Relaxed crystal structures

Hf15Cr16Si16 (Cm), no spin, relaxed in r2SCAN:
{"group": "Cm", "cell": {"a": 13.395, "b": 13.591, "c": 10.32, "beta": 130.64}, "sites": [["Hf", "2a", 0.6058, 0, 0.1702], ["Hf", "4b", 0.1054, 0.2491, 0.1686], ["Hf", "2a", 0.4381, 0, 0.3286], ["Hf", "2a", 0.9354, 0, 0.3356], ["Hf", "4b", 0.4346, 0.25, 0.3298], ["Hf", "4b", 0.894, 0.1235, 0.8328], ["Hf", "4b", 0.891, 0.375, 0.8304], ["Hf", "4b", 0.5575, 0.1244, 0.6656], ["Hf", "4b", 0.5616, 0.3746, 0.6706], ["Cr", "2a", 0.3391, 0, 0.561], ["Cr", "2a", 0.8435, 0, 0.5632], ["Cr", "4b", 0.3406, 0.2464, 0.5585], ["Cr", "2a", 0.2825, 0, 0.9412], ["Cr", "2a", 0.7783, 0, 0.9379], ["Cr", "4b", 0.283, 0.2537, 0.944], ["Cr", "4b", 0.6562, 0.1247, 0.4397], ["Cr", "4b", 0.6588, 0.3743, 0.4435], ["Cr", "4b", 0.7182, 0.1251, 0.0614], ["Cr", "4b", 0.7193, 0.3716, 0.058], ["Si", "2a", 0.5625, 0, 0.8691], ["Si", "2a", 0.069, 0, 0.8779], ["Si", "4b", 0.562, 0.2489, 0.8681], ["Si", "2a", 0.1926, 0, 0.6313], ["Si", "2a", 0.6943, 0, 0.6324], ["Si", "4b", 0.1943, 0.2516, 0.6327], ["Si", "4b", 0.4362, 0.1264, 0.1319], ["Si", "4b", 0.4441, 0.3849, 0.1368], ["Si", "4b", 0.803, 0.1261, 0.3704], ["Si", "4b", 0.7894, 0.3849, 0.3523]]}

Hf2Si (I4/mcm), relaxed in LDA:
{"group": "I4/mcm", "cell": {"a": 6.447, "c": 5.106}, "sites": [["Hf", "8h", 0.1566, 0.6566, 0], ["Si", "4a", 0, 0, 0.25]]}
